Relaxed structures from a DFT study of Pt on Mg's site in MgO (Fm-3m)

They can include metastable forms and reference structures, such as a clean host or a free molecule. Learned potentials proposed many of the starting structures, and made any amorphous part.

A periodic cell (Mg79O80Pt, charge +2), relaxed in HSE06:
160
Lattice="4.2019 8.4039 -8.4039 8.4039 8.4039 4.2019 8.4039 -8.4039 4.2019" pbc="T T T"
Mg 4.201 6.262 -6.262
O 6.288 6.316 -6.317
Mg 6.342 8.404 -6.263
O 8.409 2.088 -4.202
Mg 10.464 2.143 -4.202
O 2.1 4.202 -4.202
Mg 4.2 4.195 -4.194
O 6.298 4.204 -4.205
Mg 8.395 4.209 -4.203
O 10.519 4.197 -4.203
O 4.201 6.317 -4.207
Mg 6.305 6.299 -4.196
O 8.4 6.304 -4.209
Mg 10.501 6.313 -4.204
O 6.285 8.404 -4.211
Mg 8.409 8.404 -4.2
O 10.501 8.404 -4.207
O 8.4 10.504 -4.209
Mg 10.501 10.496 -4.204
O 10.519 12.612 -4.203
O 12.605 0 -2.178
Mg 6.302 0 -2.101
O 8.412 0 -2.118
Mg 10.465 0 -2.061
O 2.086 2.089 -2.087
Mg 4.208 2.106 -2.103
O 6.302 2.1 -2.101
Mg 8.397 2.106 -2.099
O 10.518 2.089 -2.115
Mg 12.605 2.143 -2.06
O 14.692 2.089 -2.115
O 4.198 4.201 -2.097
Mg 6.302 4.202 -2.101
O 8.406 4.201 -2.105
Mg 10.5 4.211 -2.099
O 12.604 4.197 -2.115
Mg 14.708 4.211 -2.097
O 6.302 6.305 -2.101
Mg 8.403 6.299 -2.111
O 10.502 6.304 -2.103
Mg 12.603 6.313 -2.098
O 14.704 6.304 -2.098
Mg 16.799 6.3 -2.104
Mg 6.302 8.404 -2.101
O 8.4 8.404 -2.114
Mg 10.508 8.404 -2.111
O 12.6 8.404 -2.097
Mg 14.696 8.404 -2.104
O 16.814 8.404 -2.083
Mg 8.403 10.51 -2.111
O 10.502 10.505 -2.103
Mg 12.603 10.496 -2.098
O 14.704 10.505 -2.098
Mg 16.799 10.509 -2.104
Mg 10.5 12.598 -2.099
O 12.604 12.612 -2.115
Mg 14.708 12.598 -2.097
Mg 8.404 8.404 -0.068
Mg 6.312 -2.105 0
O 8.41 -2.099 -0.003
Mg 10.502 -2.104 0.008
Pt -0.001 0 0
O 2.023 0 0
Mg 4.27 0 0.001
O 6.316 0 -0.003
Mg 8.402 0 0.006
O 10.522 0 -0.007
Mg 2.141 2.143 0
O 4.196 2.088 0.001
Mg 6.312 2.106 0
O 8.41 2.1 -0.003
Mg 10.502 2.105 0.008
O 12.605 2.088 -0.006
Mg 14.708 2.106 0.006
Mg 4.209 4.209 0.001
O 6.307 4.204 0.003
Mg 8.405 4.195 -0.008
O 10.504 4.202 0
Mg 12.604 4.209 0.008
O 14.702 4.201 -0.003
Mg 16.799 4.195 -0.001
Mg 6.3 6.299 -0.006
O 8.404 6.317 0.006
Mg 10.507 6.3 -0.008
O 12.598 6.304 0.004
Mg 14.696 6.299 0
O 16.813 6.317 0
Mg 18.868 6.262 0
O 10.486 8.404 0.007
Mg 12.607 8.404 -0.006
O 14.693 8.404 0.003
Mg 16.739 8.404 -0.001
O 18.985 8.404 0
Mg 10.507 10.509 -0.008
O 12.598 10.504 0.004
Mg 14.696 10.51 0
Mg 12.604 0 0.069
O 4.201 -4.201 2.101
Mg 6.3 -4.193 2.097
O 8.405 -4.207 2.115
Mg 10.508 -4.193 2.099
Mg 4.209 -2.104 2.104
O 6.304 -2.1 2.098
Mg 8.405 -2.091 2.098
O 10.507 -2.1 2.103
Mg 12.606 -2.105 2.111
O 4.194 0 2.083
Mg 6.313 0 2.105
O 8.409 0 2.097
Mg 10.501 0 2.111
O 12.608 0 2.115
Mg 4.209 2.105 2.104
O 6.304 2.101 2.098
Mg 8.405 2.092 2.098
O 10.507 2.101 2.103
Mg 12.606 2.106 2.111
O 14.706 2.1 2.101
O 4.201 4.202 2.101
Mg 6.3 4.194 2.097
O 8.405 4.208 2.115
Mg 10.508 4.194 2.099
O 12.602 4.204 2.105
Mg 14.706 4.202 2.101
O 16.81 4.204 2.097
O 6.316 6.316 2.115
Mg 8.404 6.262 2.061
O 10.49 6.316 2.115
Mg 12.611 6.299 2.099
O 14.706 6.305 2.101
Mg 16.801 6.299 2.103
O 18.922 6.316 2.087
Mg 10.544 8.404 2.061
O 12.596 8.404 2.118
O 8.403 8.404 2.178
O 8.403 -6.379 4.202
O 10.49 -4.207 4.204
Mg 8.403 -4.131 4.202
O 8.403 -2.089 4.202
Mg 10.508 -2.091 4.204
O 12.609 -2.099 4.209
Mg 8.403 0 4.202
O 10.508 0 4.207
Mg 12.599 0 4.201
O 14.723 0 4.211
O 8.403 2.09 4.202
Mg 10.508 2.092 4.204
O 12.609 2.1 4.209
Mg 14.704 2.106 4.196
O 16.807 2.087 4.208
Mg 8.403 4.132 4.202
O 10.49 4.208 4.204
Mg 12.613 4.195 4.203
O 14.71 4.201 4.205
Mg 16.808 4.209 4.194
Mg 10.545 6.262 4.202
O 12.6 6.317 4.202
O 8.403 6.38 4.202
Mg 14.666 0 6.263
O 14.72 2.089 6.317
Mg 16.807 2.143 6.262

A periodic cell (Mg79O80Pt, charge +1, net moment 1 μB), relaxed in HSE06:
160
Lattice="4.2019 8.4039 -8.4039 8.4039 8.4039 4.2019 8.4039 -8.4039 4.2019" pbc="T T T"
Mg 4.2 6.279 -6.278
O 6.298 6.315 -6.314
Mg 6.355 8.404 -6.301
O 8.378 2.113 -4.203
Mg 10.451 2.104 -4.202
O 2.1 4.202 -4.202
Mg 4.199 4.202 -4.198
O 6.294 4.213 -4.206
Mg 8.394 4.207 -4.203
O 10.512 4.191 -4.202
O 4.199 6.316 -4.209
Mg 6.305 6.306 -4.202
O 8.404 6.303 -4.204
Mg 10.504 6.306 -4.201
O 6.294 8.404 -4.213
Mg 8.413 8.404 -4.2
O 10.509 8.404 -4.199
O 8.404 10.506 -4.204
Mg 10.504 10.503 -4.201
O 10.512 12.618 -4.202
Mg 6.302 0 -2.101
O 8.382 0 -2.093
Mg 10.451 0 -2.099
O 12.604 0 -2.142
O 2.097 2.091 -2.09
Mg 4.215 2.106 -2.102
O 6.302 2.108 -2.101
Mg 8.39 2.106 -2.1
O 10.508 2.091 -2.111
Mg 12.604 2.125 -2.076
O 14.701 2.09 -2.112
O 4.2 4.206 -2.101
Mg 6.302 4.208 -2.101
O 8.404 4.206 -2.101
Mg 10.499 4.204 -2.102
O 12.602 4.193 -2.112
Mg 14.708 4.201 -2.102
O 6.302 6.309 -2.101
Mg 8.404 6.302 -2.106
O 10.504 6.302 -2.101
Mg 12.603 6.306 -2.1
O 14.697 6.298 -2.104
Mg 16.791 6.301 -2.103
Mg 6.302 8.404 -2.101
O 8.403 8.404 -2.106
Mg 10.509 8.404 -2.105
O 12.601 8.404 -2.099
Mg 14.693 8.404 -2.109
O 16.782 8.404 -2.111
Mg 8.404 10.507 -2.106
O 10.504 10.506 -2.101
Mg 12.603 10.503 -2.1
O 14.697 10.511 -2.104
Mg 16.791 10.508 -2.103
Mg 10.499 12.605 -2.102
O 12.602 12.616 -2.112
Mg 14.708 12.608 -2.102
Mg 6.313 -2.111 0.002
O 8.408 -2.105 0
Mg 10.499 -2.1 0.002
Pt -0.001 0 0
O 2.258 0 0
Mg 4.273 0 0.003
O 6.317 0 0.005
Mg 8.399 0 0.004
O 10.512 0 -0.01
Mg 12.603 0 0.039
Mg 2.153 2.104 0
O 4.226 2.113 0.001
Mg 6.313 2.112 0.002
O 8.408 2.106 0
Mg 10.499 2.101 0.002
O 12.603 2.089 -0.007
Mg 14.709 2.099 0
Mg 4.21 4.207 0.001
O 6.311 4.213 0.004
Mg 8.405 4.202 -0.003
O 10.504 4.202 0
Mg 12.603 4.203 0.004
O 14.698 4.192 -0.004
Mg 16.798 4.198 -0.001
Mg 6.299 6.306 0
O 8.406 6.316 0.007
Mg 10.509 6.303 -0.002
O 12.601 6.299 0
Mg 14.695 6.293 -0.002
O 16.782 6.292 -0.001
Mg 18.855 6.301 0
Mg 8.405 8.404 -0.038
O 10.497 8.404 0.01
Mg 12.61 8.404 -0.004
O 14.691 8.404 -0.004
Mg 16.735 8.404 -0.002
O 18.75 8.404 0
Mg 10.509 10.505 -0.002
O 12.601 10.51 0
Mg 14.695 10.515 -0.002
O 4.201 -4.201 2.101
Mg 6.301 -4.203 2.103
O 8.406 -4.211 2.112
Mg 10.509 -4.2 2.102
Mg 4.217 -2.103 2.103
O 6.311 -2.106 2.104
Mg 8.405 -2.098 2.1
O 10.505 -2.102 2.101
Mg 12.604 -2.102 2.106
O 4.226 0 2.111
Mg 6.315 0 2.109
O 8.408 0 2.1
Mg 10.499 0 2.105
O 12.605 0 2.107
Mg 4.217 2.104 2.103
O 6.311 2.107 2.104
Mg 8.405 2.099 2.1
O 10.505 2.102 2.101
Mg 12.604 2.103 2.106
O 14.706 2.096 2.101
O 4.201 4.202 2.101
Mg 6.301 4.204 2.103
O 8.406 4.212 2.112
Mg 10.509 4.201 2.102
O 12.604 4.199 2.101
Mg 14.706 4.197 2.101
O 16.808 4.199 2.101
O 6.307 6.315 2.112
Mg 8.405 6.279 2.076
O 10.501 6.313 2.112
Mg 12.619 6.299 2.1
O 14.706 6.296 2.101
Mg 16.794 6.299 2.102
O 18.911 6.313 2.091
O 8.404 8.404 2.142
Mg 10.557 8.404 2.099
O 12.627 8.404 2.093
O 8.403 -6.344 4.202
Mg 8.403 -4.164 4.202
O 10.496 -4.213 4.202
O 8.403 -2.099 4.202
Mg 10.504 -2.098 4.202
O 12.605 -2.101 4.204
Mg 8.403 0 4.202
O 10.499 0 4.199
Mg 12.595 0 4.2
O 14.715 0 4.213
O 8.403 2.1 4.202
Mg 10.504 2.099 4.202
O 12.605 2.102 4.204
Mg 14.703 2.099 4.202
O 16.809 2.089 4.209
Mg 8.403 4.165 4.202
O 10.496 4.214 4.202
Mg 12.614 4.198 4.203
O 14.715 4.192 4.206
Mg 16.809 4.203 4.199
O 8.403 6.345 4.202
Mg 10.557 6.301 4.202
O 12.63 6.292 4.203
Mg 14.654 0 6.301
O 14.711 2.09 6.314
Mg 16.808 2.125 6.278

A periodic cell (Mg79O80Pt, net moment 2 μB), relaxed in HSE06:
160
Lattice="4.2019 8.4039 -8.4039 8.4039 8.4039 4.2019 8.4039 -8.4039 4.2019" pbc="T T T"
O 8.402 4.21 -6.29
Mg 4.203 6.3 -6.306
O 6.302 6.303 -6.302
Mg 8.401 6.306 -6.298
Mg 6.301 8.405 -6.305
O 8.402 8.405 -6.299
O 8.401 2.101 -4.195
Mg 10.504 2.101 -4.201
O 2.103 4.2 -4.202
Mg 4.202 4.198 -4.206
O 6.303 4.201 -4.199
Mg 8.403 4.208 -4.197
O 10.504 4.204 -4.201
O 4.202 6.291 -4.21
Mg 6.301 6.3 -4.2
O 8.403 6.306 -4.199
Mg 10.504 6.303 -4.201
O 6.298 8.408 -4.196
Mg 8.406 8.405 -4.199
O 10.504 8.402 -4.202
O 8.415 10.505 -4.207
Mg 10.504 10.505 -4.202
O 12.594 10.505 -4.196
O 10.504 12.608 -4.201
Mg 6.307 0.004 -2.1
O 8.407 0.001 -2.099
Mg 10.507 0.001 -2.103
O 12.607 -0.008 -2.112
O 2.101 2.101 -2.099
Mg 4.201 2.101 -2.1
O 6.301 2.101 -2.102
Mg 8.403 2.101 -2.102
O 10.498 2.101 -2.112
Mg 12.607 2.101 -2.143
O 14.715 2.101 -2.111
O 4.201 4.194 -2.101
Mg 6.307 4.198 -2.1
O 8.407 4.201 -2.099
Mg 10.507 4.201 -2.103
O 12.607 4.21 -2.113
Mg 14.705 4.201 -2.103
O 16.806 4.201 -2.097
O 6.311 6.291 -2.1
Mg 8.407 6.3 -2.099
O 10.506 6.3 -2.1
Mg 12.607 6.306 -2.105
O 14.706 6.303 -2.101
Mg 16.806 6.3 -2.097
Mg 6.312 8.393 -2.1
O 8.415 8.395 -2.099
Mg 10.509 8.398 -2.101
O 12.607 8.405 -2.104
Mg 14.707 8.405 -2.098
O 16.806 8.396 -2.089
Mg 8.445 10.505 -2.098
O 10.51 10.505 -2.098
Mg 12.604 10.505 -2.1
O 14.697 10.505 -2.09
Mg 16.805 10.505 -2.058
Mg 10.509 12.612 -2.101
O 12.607 12.605 -2.104
Mg 14.707 12.606 -2.098
O 12.606 2.101 -0.125
Mg 6.301 -2.098 0
O 8.403 -2.101 0.001
Mg 10.506 -2.104 0.001
O 2.1 0.002 -0.002
Mg 4.201 0.004 0.005
O 6.3 0.002 0.001
Mg 8.401 0.001 0.001
O 10.51 0.004 0.005
Mg 12.606 -0.011 -0.009
Mg 2.105 2.101 -0.003
O 4.203 2.101 -0.001
Mg 6.299 2.101 -0.005
O 8.393 2.101 -0.009
Mg 10.495 2.101 -0.01
Mg 14.716 2.101 -0.009
Mg 4.201 4.198 0.005
O 6.3 4.201 0.001
Mg 8.401 4.202 0.001
O 10.509 4.198 0.005
Mg 12.606 4.213 -0.009
O 14.701 4.198 0.006
Mg 16.81 4.201 0.003
Mg 6.301 6.3 0
O 8.403 6.303 0
Mg 10.506 6.306 0.001
O 12.606 6.315 -0.008
Mg 14.705 6.306 0.002
O 16.807 6.3 0.003
Mg 18.908 6.303 0
Mg 8.406 8.404 0
O 10.506 8.406 0
Mg 12.606 8.408 -0.005
O 14.707 8.406 0.003
Mg 16.808 8.399 0.005
O 18.908 8.403 0.001
Mg 10.508 10.505 0.005
O 12.603 10.505 0.002
Mg 14.701 10.505 0.004
Mg 6.299 -4.203 2.104
O 8.4 -4.203 2.1
Mg 10.499 -4.206 2.101
O 6.3 -2.104 2.101
Mg 8.399 -2.104 2.1
O 10.496 -2.113 2.101
Mg 12.605 -2.144 2.101
O 12.606 -0.127 2.101
Mg 6.298 -0.005 2.101
O 8.391 -0.008 2.1
Mg 10.495 -0.01 2.101
Mg 4.203 2.101 2.101
O 6.296 2.101 2.099
Mg 8.361 2.101 2.099
O 10.378 2.101 2.1
Pt 12.605 2.101 2.101
O 14.832 2.101 2.102
Mg 6.298 4.208 2.101
O 8.391 4.211 2.1
Mg 10.494 4.213 2.101
Mg 14.716 4.213 2.102
O 16.819 4.21 2.103
O 12.605 4.329 2.101
O 6.3 6.306 2.101
Mg 8.399 6.306 2.1
O 10.496 6.315 2.101
Mg 12.605 6.347 2.101
O 14.715 6.315 2.102
Mg 16.811 6.306 2.103
O 18.911 6.306 2.102
O 8.4 8.405 2.1
Mg 10.499 8.408 2.101
O 12.605 8.413 2.101
O 8.405 -6.303 4.196
Mg 8.403 -4.196 4.198
O 10.504 -4.204 4.2
O 8.404 -2.098 4.2
Mg 10.505 -2.104 4.201
O 12.605 -2.113 4.211
Mg 8.401 0.001 4.199
O 10.509 0.005 4.197
Mg 12.605 -0.011 4.212
O 14.701 0.004 4.198
Mg 10.494 2.101 4.211
Mg 14.715 2.101 4.213
O 16.818 2.101 4.212
Mg 8.401 4.202 4.2
O 10.509 4.198 4.197
Mg 12.605 4.213 4.212
O 14.701 4.198 4.198
Mg 16.81 4.201 4.202
O 8.404 6.3 4.2
Mg 10.505 6.306 4.201
O 12.604 6.315 4.211
Mg 8.403 8.399 4.198
O 12.605 2.101 4.328
Mg 14.703 0.001 6.306
O 14.712 2.101 6.315
Mg 16.808 2.101 6.305

A periodic cell (Mg79O80Pt, charge +2), relaxed in DD-r2SCAN (33.3% exact exchange):
160
Lattice="4.1658 8.3316 -8.3316 8.3316 8.3316 4.1658 8.3316 -8.3316 4.1658" pbc="T T T"
O 6.233 6.262 -6.262
O 8.33 4.166 -6.248
Mg 4.164 6.206 -6.206
Mg 6.288 8.332 -6.207
Pt 12.496 0 -4.165
O 12.496 2.009 -4.165
O 8.336 2.07 -4.165
Mg 10.372 2.125 -4.165
Mg 4.163 4.159 -4.157
O 6.243 4.167 -4.168
Mg 8.323 4.173 -4.166
O 10.427 4.161 -4.166
Mg 12.496 4.231 -4.165
Mg 6.25 6.244 -4.158
O 8.327 6.25 -4.172
O 4.164 6.262 -4.17
Mg 10.41 6.258 -4.167
O 12.496 6.259 -4.165
O 6.231 8.332 -4.173
Mg 8.337 8.332 -4.163
O 10.41 8.332 -4.17
Mg 12.496 8.332 -4.165
O 8.327 10.413 -4.172
Mg 10.411 10.405 -4.167
O 12.496 10.405 -4.165
Mg 12.496 12.432 -4.165
O 10.427 12.503 -4.166
O 12.496 14.654 -4.165
O 12.496 0 -2.157
Mg 6.247 0 -2.082
O 8.339 0 -2.098
O 2.067 2.07 -2.068
Mg 4.171 2.087 -2.085
O 6.247 2.082 -2.082
Mg 8.324 2.087 -2.079
O 10.428 2.07 -2.096
O 14.565 2.07 -2.096
O 4.162 4.164 -2.078
Mg 6.247 4.166 -2.082
O 8.333 4.164 -2.086
Mg 10.409 4.175 -2.08
O 12.495 4.161 -2.095
Mg 14.581 4.175 -2.078
O 16.662 4.166 -2.082
Mg 8.33 6.245 -2.091
O 10.411 6.249 -2.084
O 14.577 6.249 -2.079
Mg 16.654 6.245 -2.085
O 6.247 6.25 -2.082
Mg 12.494 6.258 -2.079
O 8.327 8.332 -2.094
Mg 10.416 8.332 -2.092
O 12.491 8.332 -2.079
Mg 14.569 8.332 -2.085
O 16.669 8.332 -2.065
Mg 8.33 10.418 -2.091
O 10.411 10.414 -2.084
Mg 12.494 10.405 -2.079
O 14.577 10.414 -2.08
Mg 16.654 10.418 -2.085
Mg 10.409 12.489 -2.08
O 12.495 12.503 -2.095
Mg 14.581 12.489 -2.078
Mg 10.373 0 -2.041
Mg 12.496 2.125 -2.04
Mg 8.331 8.332 -0.062
O 10.413 -4.166 0.001
Mg 6.256 -2.086 0.001
O 8.337 -2.082 -0.003
Mg 10.41 -2.086 0.009
O 2.007 0 0.001
Mg 4.228 0 0.002
O 6.26 0 -0.002
Mg 8.328 0 0.007
O 10.43 0 -0.006
Mg 2.123 2.125 0.001
O 4.159 2.07 0.001
Mg 6.256 2.087 0.001
O 8.337 2.082 -0.003
Mg 10.41 2.087 0.009
O 12.496 2.07 -0.004
Mg 14.582 2.087 0.008
Mg 4.172 4.173 0.002
O 6.252 4.167 0.004
Mg 8.331 4.159 -0.007
O 10.413 4.166 0.001
Mg 12.495 4.173 0.009
O 14.575 4.164 -0.002
Mg 16.654 4.159 0
Mg 6.245 6.244 -0.006
Mg 10.416 6.245 -0.007
O 12.489 6.25 0.004
Mg 14.57 6.245 0.001
Mg 18.703 6.206 0.001
O 8.331 6.262 0.006
O 16.667 6.262 0.001
O 10.397 8.332 0.008
Mg 12.498 8.332 -0.006
O 14.567 8.332 0.004
Mg 16.598 8.332 0
O 18.819 8.332 0.001
Mg 10.416 10.418 -0.007
O 12.489 10.413 0.004
Mg 14.57 10.418 0.001
Mg 12.495 0 0.065
Mg 8.331 6.206 2.042
Mg 10.454 8.332 2.043
Mg 6.245 -4.157 2.08
O 8.332 -4.171 2.097
Mg 10.417 -4.157 2.082
Mg 4.173 -2.086 2.087
O 6.249 -2.082 2.081
Mg 8.332 -2.074 2.081
O 10.416 -2.082 2.086
Mg 12.496 -2.087 2.093
O 4.158 0 2.067
Mg 6.257 0 2.087
O 8.335 0 2.081
Mg 10.41 0 2.094
O 12.499 0 2.096
Mg 14.579 0 2.084
Mg 4.173 2.086 2.087
O 6.249 2.083 2.081
Mg 8.332 2.074 2.081
O 10.416 2.083 2.086
Mg 12.496 2.087 2.093
O 14.579 2.082 2.084
Mg 6.245 4.157 2.08
O 8.332 4.171 2.097
Mg 10.417 4.157 2.082
O 12.493 4.167 2.088
Mg 14.579 4.166 2.084
O 16.665 4.167 2.08
Mg 12.503 6.244 2.081
Mg 16.655 6.244 2.086
O 6.262 6.262 2.098
O 10.399 6.262 2.098
O 14.579 6.25 2.084
O 18.759 6.262 2.07
O 12.488 8.332 2.1
O 8.33 8.332 2.158
O 10.4 -4.171 4.168
Mg 10.416 -2.074 4.169
O 12.5 -2.082 4.174
O 10.417 0 4.172
Mg 12.49 0 4.165
O 14.595 0 4.175
Mg 10.416 2.074 4.169
O 12.5 2.082 4.174
Mg 14.576 2.087 4.16
O 16.662 2.07 4.172
O 10.4 4.171 4.168
Mg 12.504 4.159 4.168
O 14.583 4.164 4.17
Mg 16.663 4.173 4.159
Mg 10.455 6.206 4.167
O 12.491 6.262 4.167
Mg 14.538 0 6.209
Mg 16.662 2.125 6.208
O 14.593 2.07 6.264

A periodic cell (Mg79O80Pt, charge +1, net moment 1 μB), relaxed in DD-r2SCAN (33.3% exact exchange):
160
Lattice="4.1658 8.3316 -8.3316 8.3316 8.3316 4.1658 8.3316 -8.3316 4.1658" pbc="T T T"
O 6.243 6.261 -6.259
O 8.33 4.166 -6.248
Mg 4.164 6.223 -6.222
Mg 6.301 8.332 -6.244
Pt 12.496 0 -4.165
O 12.496 2.045 -4.165
O 8.306 2.094 -4.166
Mg 10.359 2.087 -4.165
Mg 4.163 4.165 -4.161
O 6.24 4.176 -4.169
Mg 8.321 4.171 -4.166
O 10.42 4.155 -4.165
Mg 12.496 4.199 -4.165
O 8.331 6.248 -4.167
O 12.496 6.249 -4.165
O 4.163 6.26 -4.171
Mg 6.251 6.251 -4.164
Mg 10.414 6.251 -4.164
O 6.24 8.332 -4.175
Mg 8.34 8.332 -4.162
O 10.418 8.332 -4.162
Mg 12.496 8.332 -4.165
O 8.331 10.415 -4.167
Mg 10.414 10.412 -4.164
O 12.496 10.414 -4.165
O 10.42 12.508 -4.165
Mg 12.496 12.464 -4.165
O 12.496 14.619 -4.165
Mg 6.248 0 -2.082
O 8.309 0 -2.074
Mg 10.36 0 -2.079
O 12.495 0 -2.12
O 2.078 2.073 -2.071
Mg 4.178 2.087 -2.083
O 6.248 2.09 -2.082
Mg 8.317 2.087 -2.081
O 10.417 2.073 -2.092
Mg 12.495 2.108 -2.056
O 14.574 2.071 -2.093
O 4.164 4.169 -2.082
Mg 6.248 4.171 -2.082
O 8.331 4.169 -2.082
Mg 10.408 4.168 -2.083
O 12.494 4.157 -2.092
Mg 14.581 4.165 -2.083
O 16.662 4.166 -2.082
Mg 8.331 6.247 -2.086
O 10.413 6.248 -2.082
O 14.571 6.243 -2.085
Mg 16.646 6.246 -2.084
O 6.248 6.254 -2.082
Mg 12.494 6.251 -2.081
O 8.33 8.332 -2.086
Mg 10.418 8.332 -2.085
O 12.492 8.332 -2.081
Mg 14.567 8.332 -2.09
O 16.637 8.332 -2.092
Mg 8.331 10.416 -2.086
O 10.413 10.416 -2.082
Mg 12.494 10.413 -2.081
O 14.571 10.42 -2.085
Mg 16.646 10.417 -2.084
Mg 10.408 12.496 -2.083
O 12.494 12.507 -2.092
Mg 14.581 12.498 -2.083
O 10.413 -4.166 0.001
Mg 6.259 -2.092 0.003
O 8.335 -2.087 0.001
Mg 10.409 -2.083 0.003
O 2.237 0 0.001
Mg 4.234 0 0.004
O 6.262 0 0.005
Mg 8.326 0 0.005
O 10.42 0 -0.009
Mg 12.494 0 0.035
Mg 2.136 2.087 0.001
O 4.189 2.094 0.002
Mg 6.259 2.092 0.003
O 8.335 2.087 0.001
Mg 10.409 2.083 0.003
O 12.494 2.071 -0.005
Mg 14.582 2.081 0.002
Mg 4.174 4.171 0.002
O 6.256 4.176 0.005
Mg 8.332 4.165 -0.003
O 10.413 4.166 0.001
Mg 12.494 4.166 0.005
O 14.571 4.156 -0.003
Mg 16.653 4.161 0
Mg 10.418 6.249 -0.001
O 12.492 6.245 0.001
Mg 14.568 6.239 -0.001
O 16.637 6.238 0
Mg 18.691 6.245 0.001
Mg 6.245 6.251 0
O 8.333 6.26 0.008
Mg 8.332 8.332 -0.033
O 10.406 8.332 0.011
Mg 12.501 8.332 -0.003
O 14.564 8.332 -0.003
Mg 16.593 8.332 -0.001
O 18.59 8.332 0.001
Mg 10.418 10.415 -0.001
O 12.492 10.419 0.001
Mg 14.568 10.424 -0.001
Mg 6.246 -4.167 2.085
O 8.333 -4.175 2.094
Mg 10.418 -4.164 2.085
Mg 4.18 -2.085 2.086
O 6.256 -2.088 2.087
Mg 8.333 -2.081 2.083
O 10.414 -2.084 2.084
Mg 12.495 -2.084 2.088
O 4.189 0 2.094
Mg 6.26 0 2.092
O 8.335 0 2.083
Mg 10.409 0 2.087
O 12.496 0 2.088
Mg 14.579 0 2.084
Mg 4.18 2.085 2.086
O 6.256 2.088 2.087
Mg 8.333 2.081 2.083
O 10.414 2.084 2.084
Mg 12.495 2.084 2.088
O 14.579 2.078 2.084
Mg 6.246 4.167 2.085
O 8.333 4.175 2.094
Mg 10.418 4.164 2.085
O 12.495 4.163 2.084
Mg 14.579 4.16 2.084
O 16.663 4.163 2.084
Mg 8.332 6.223 2.058
Mg 12.51 6.245 2.083
O 14.579 6.242 2.084
Mg 16.648 6.245 2.085
O 6.253 6.261 2.095
O 10.409 6.259 2.094
O 18.749 6.259 2.073
O 8.331 8.332 2.122
Mg 10.467 8.332 2.081
O 12.517 8.332 2.076
O 10.407 -4.176 4.167
Mg 10.413 -2.081 4.166
O 12.496 -2.083 4.169
O 10.409 0 4.164
Mg 12.486 0 4.165
O 14.587 0 4.177
Mg 10.413 2.081 4.166
O 12.496 2.083 4.169
Mg 14.576 2.081 4.166
O 16.664 2.071 4.173
O 10.407 4.177 4.167
Mg 12.505 4.161 4.168
O 14.587 4.156 4.171
Mg 16.664 4.166 4.163
Mg 10.467 6.245 4.167
O 12.521 6.238 4.168
Mg 14.526 0 6.246
Mg 16.663 2.108 6.224
O 14.584 2.071 6.261
